Relaxed point defects in GaAlAsP (I212121)

Each is one defect in a periodic cell, named by the atoms that it adds and removes. Nearby atoms may have rearranged, and its site needn't be the most stable one. Unless it was free, the lattice is the bulk crystal's, which may come from another functional.

One Al vacancy (Al15As16Ga16P16, net moment 3 μB), relaxed in r2SCAN:
63
Lattice="11.1421 0 0 -5.5711 0 -11.1221 11.1421 11.1409 11.1221" pbc="T T T"
As -0.006 1.387 -9.732
Ga -4.116 0.03 -8.379
Ga 1.465 -0.001 -8.348
P 2.81 1.394 -6.978
P 8.351 1.383 -6.943
As 0.001 4.174 -6.947
As 5.574 4.177 -6.946
Al -1.393 0.058 -5.561
Al 4.178 0.07 -5.561
Al 1.406 2.71 -5.572
Al 6.951 2.71 -5.55
P 0.006 1.383 -4.18
As 2.782 4.177 -4.176
As 8.356 4.174 -4.175
P 5.571 6.958 -4.167
P 5.546 1.394 -4.144
Ga 6.892 -0.001 -2.774
Ga 9.836 2.782 -2.772
Ga 12.456 5.54 -2.763
Ga 6.902 5.561 -2.774
Ga 4.233 8.345 -2.777
Ga 9.811 8.355 -2.776
Ga 1.33 0.03 -2.743
Ga 4.186 2.773 -2.729
As 8.362 1.387 -1.39
P 11.163 4.132 -1.387
P 5.563 4.172 -1.389
As 8.372 6.942 -1.381
As 13.915 6.957 -1.386
P 5.574 9.735 -1.397
As 2.677 1.467 -1.287
Al 6.964 2.846 0
Al 4.138 5.464 0.002
Al 9.79 5.464 -0.002
Al 6.964 8.406 0
Al 12.535 8.434 0
Al 9.707 11.103 0
Al 15.363 11.103 0
As 11.251 1.467 1.287
P 2.764 4.132 1.387
P 8.365 4.172 1.389
As 5.555 6.942 1.381
As 11.155 6.957 1.386
P 8.354 9.735 1.397
P 13.947 9.763 1.385
Ga 9.742 2.773 2.729
Ga 4.092 2.782 2.772
Ga 12.614 5.54 2.763
Ga 7.026 5.561 2.774
Ga 9.694 8.345 2.777
Ga 15.259 8.355 2.776
P 8.357 6.958 4.167
P 13.929 6.965 4.169
As 11.146 9.745 4.173
As 16.713 9.761 4.162
Al 9.749 5.629 5.561
Al 15.32 5.636 5.561
Al 6.965 8.291 5.554
Al 12.533 8.291 5.569
As 19.495 9.745 6.949
P 16.712 6.965 6.953
As 13.928 9.761 6.96
P 16.694 9.763 9.738
